Relaxed structures: Pnma GeS(100) on F-43m DyNiSb(110)

5 cells of GeS(100) on 3 of DyNiSb(110), with [001] along [1-10]; the film is strained by +4.8% and +0.9% in the plane and −1.4% along its normal. The learned potential PET-MAD placed the film on the substrate, for up to three pairs of terminations. DFT then relaxed up to 6 Å on each side of the interface, with the rest of the substrate held and the rest of the film rigid, and the same atoms of each slab alone.

The strained slab of Pnma GeS(100) alone (50 Ge and 50 S atoms), relaxed in r2SCAN+rVV10:
100
Lattice="4.4503 0 0 0 18.881 0 0 0 38.4" pbc="T T F"
Ge 1.802 1.776 7.482
Ge 1.802 5.552 7.482
Ge 1.803 9.328 7.483
Ge 1.802 13.103 7.482
Ge 1.803 16.88 7.483
S 3.375 3.664 7.76
S 3.375 7.44 7.761
S 3.376 11.216 7.76
S 3.375 14.991 7.76
S 3.374 18.769 7.76
S 1.165 1.779 9.787
S 1.165 5.554 9.787
S 1.165 9.33 9.787
S 1.163 13.105 9.787
S 1.165 16.882 9.788
Ge 4.043 3.666 10.075
Ge 4.044 7.442 10.076
Ge 4.042 11.216 10.075
Ge 4.043 14.994 10.075
Ge 4.044 18.77 10.074
Ge 2.956 1.771 12.697
Ge 2.956 5.548 12.697
Ge 2.956 9.324 12.697
Ge 2.956 13.1 12.697
Ge 2.956 16.876 12.697
S 1.39 3.662 12.998
S 1.39 7.439 12.998
S 1.39 11.215 12.998
S 1.39 14.991 12.998
S 1.39 18.767 12.998
S 3.615 1.775 15.024
S 3.615 5.551 15.024
S 3.615 9.327 15.024
S 3.615 13.103 15.024
S 3.615 16.88 15.024
Ge 0.732 3.658 15.326
Ge 0.732 7.434 15.326
Ge 0.732 11.211 15.326
Ge 0.732 14.987 15.326
Ge 0.732 18.763 15.326
Ge 1.884 1.812 17.879
Ge 1.884 5.588 17.879
Ge 1.884 9.364 17.879
Ge 1.884 13.14 17.879
Ge 1.884 16.917 17.879
S 3.45 3.696 18.182
S 3.45 7.472 18.182
S 3.45 11.248 18.182
S 3.45 15.024 18.182
S 3.45 18.8 18.182
S 1.229 1.81 20.206
S 1.229 5.586 20.206
S 1.229 9.362 20.206
S 1.229 13.138 20.206
S 1.229 16.914 20.206
Ge 4.113 3.7 20.507
Ge 4.113 7.476 20.507
Ge 4.113 11.252 20.507
Ge 4.113 15.028 20.507
Ge 4.113 18.805 20.507
Ge 2.956 1.771 23.065
Ge 2.956 5.548 23.065
Ge 2.956 9.324 23.065
Ge 2.956 13.1 23.065
Ge 2.956 16.876 23.065
S 1.39 3.662 23.366
S 1.39 7.439 23.366
S 1.39 11.215 23.366
S 1.39 14.991 23.366
S 1.39 18.767 23.366
S 3.615 1.775 25.392
S 3.615 5.551 25.392
S 3.615 9.327 25.392
S 3.615 13.103 25.392
S 3.615 16.88 25.392
Ge 0.732 3.658 25.695
Ge 0.732 7.434 25.695
Ge 0.732 11.211 25.695
Ge 0.732 14.987 25.695
Ge 0.732 18.763 25.695
Ge 1.795 1.782 28.348
Ge 1.795 5.558 28.348
Ge 1.795 9.335 28.348
Ge 1.795 13.111 28.348
Ge 1.795 16.887 28.348
S 3.368 3.667 28.641
S 3.368 7.443 28.641
S 3.368 11.219 28.641
S 3.368 14.995 28.641
S 3.368 18.772 28.641
S 1.131 1.778 30.651
S 1.131 5.554 30.651
S 1.131 9.33 30.651
S 1.131 13.106 30.651
S 1.131 16.883 30.651
Ge 4.005 3.664 30.949
Ge 4.005 7.44 30.949
Ge 4.005 11.216 30.949
Ge 4.005 14.992 30.949
Ge 4.005 18.769 30.949
